Relaxed structures: SrMg2Pt

In SrMg2Pt, every Mg atom was replaced by Li, Ag or Cd. Each began in the structure of SrMg2Pt, and the atoms and the lattice relaxed within its symmetry.

SrMg2Pt (Cmcm), relaxed in HSE06 (our DFT code):
{"group": "Cmcm", "cell": {"a": 4.337, "b": 11.372, "c": 8.144}, "sites": [["Mg", "8f", 0, 0.3304, 0.5609], ["Pt", "4c", 0, 0.2312, 0.25], ["Sr", "4c", 0, 0.0515, 0.75]]}

SrMg2Pt (Cmcm), relaxed in LDA (SIESTA):
{"group": "Cmcm", "cell": {"a": 4.281, "b": 10.886, "c": 7.986}, "sites": [["Mg", "8f", 0, 0.3359, 0.559], ["Pt", "4c", 0, 0.2281, 0.25], ["Sr", "4c", 0, 0.0556, 0.75]]}

SrLi2Pt (Cmcm), relaxed in PBEsol (our DFT code):
{"group": "Cmcm", "cell": {"a": 4.196, "b": 10.64, "c": 7.879}, "sites": [["Li", "8f", 0, 0.3237, 0.5627], ["Pt", "4c", 0, 0.2303, 0.25], ["Sr", "4c", 0, 0.0576, 0.75]]}

SrLi2Pt (Cmcm), relaxed in HSE06 (our DFT code):
{"group": "Cmcm", "cell": {"a": 4.229, "b": 10.823, "c": 8.021}, "sites": [["Li", "8f", 0, 0.3191, 0.5637], ["Pt", "4c", 0, 0.2335, 0.25], ["Sr", "4c", 0, 0.0541, 0.75]]}

SrLi2Pt (Cmcm), relaxed in LDA (SIESTA):
{"group": "Cmcm", "cell": {"a": 4.17, "b": 10.548, "c": 7.582}, "sites": [["Li", "8f", 0, 0.327, 0.562], ["Pt", "4c", 0, 0.2236, 0.25], ["Sr", "4c", 0, 0.0629, 0.75]]}

SrAg2Pt (Cmcm), relaxed in PBEsol (our DFT code):
{"group": "Cmcm", "cell": {"a": 4.501, "b": 10.175, "c": 7.466}, "sites": [["Ag", "8f", 0, 0.3601, 0.5584], ["Pt", "4c", 0, 0.2133, 0.25], ["Sr", "4c", 0, 0.0757, 0.75]]}

SrAg2Pt (Cmcm), relaxed in HSE06 (our DFT code):
{"group": "Cmcm", "cell": {"a": 4.592, "b": 10.335, "c": 7.626}, "sites": [["Ag", "8f", 0, 0.3575, 0.5581], ["Pt", "4c", 0, 0.2118, 0.25], ["Sr", "4c", 0, 0.0768, 0.75]]}

SrAg2Pt (Cmcm), relaxed in LDA (SIESTA):
{"group": "Cmcm", "cell": {"a": 4.455, "b": 10.082, "c": 7.343}, "sites": [["Ag", "8f", 0, 0.362, 0.5567], ["Pt", "4c", 0, 0.2117, 0.25], ["Sr", "4c", 0, 0.0768, 0.75]]}

SrCd2Pt (Cmcm), relaxed in PBEsol (our DFT code):
{"group": "Cmcm", "cell": {"a": 4.42, "b": 10.509, "c": 7.985}, "sites": [["Cd", "8f", 0, 0.3534, 0.5561], ["Pt", "4c", 0, 0.2215, 0.25], ["Sr", "4c", 0, 0.0654, 0.75]]}

SrCd2Pt (Cmcm), relaxed in HSE06 (our DFT code):
{"group": "Cmcm", "cell": {"a": 4.39, "b": 10.71, "c": 8.342}, "sites": [["Cd", "8f", 0, 0.3477, 0.5543], ["Pt", "4c", 0, 0.2253, 0.25], ["Sr", "4c", 0, 0.061, 0.75]]}

SrCd2Pt (Cmcm), relaxed in LDA (SIESTA):
{"group": "Cmcm", "cell": {"a": 4.389, "b": 10.341, "c": 7.826}, "sites": [["Cd", "8f", 0, 0.357, 0.5546], ["Pt", "4c", 0, 0.2186, 0.25], ["Sr", "4c", 0, 0.068, 0.75]]}

SrAg2Pt (Cmcm), held on the lattice of SrMg2Pt, relaxed in r2SCAN (our DFT code):
{"group": "Cmcm", "cell": {"a": 4.341, "b": 11.265, "c": 8.147}, "sites": [["Ag", "8f", 0, 0.3295, 0.5585], ["Pt", "4c", 0, 0.2255, 0.25], ["Sr", "4c", 0, 0.0603, 0.75]]}

SrAg2Pt (Cmcm), held on the lattice of SrMg2Pt, relaxed in PBEsol (our DFT code):
{"group": "Cmcm", "cell": {"a": 4.312, "b": 11.033, "c": 8.129}, "sites": [["Ag", "8f", 0, 0.3278, 0.56], ["Pt", "4c", 0, 0.2282, 0.25], ["Sr", "4c", 0, 0.0577, 0.75]]}

SrAg2Pt (Cmcm), held on the lattice of SrMg2Pt, relaxed in HSE06 (our DFT code):
{"group": "Cmcm", "cell": {"a": 4.338, "b": 11.372, "c": 8.144}, "sites": [["Ag", "8f", 0, 0.3314, 0.5577], ["Pt", "4c", 0, 0.2261, 0.25], ["Sr", "4c", 0, 0.062, 0.75]]}

SrAg2Pt (Cmcm), held on the lattice of SrMg2Pt, relaxed in LDA (SIESTA):
{"group": "Cmcm", "cell": {"a": 4.281, "b": 10.888, "c": 7.986}, "sites": [["Ag", "8f", 0, 0.3334, 0.5583], ["Pt", "4c", 0, 0.2249, 0.25], ["Sr", "4c", 0, 0.0601, 0.75]]}
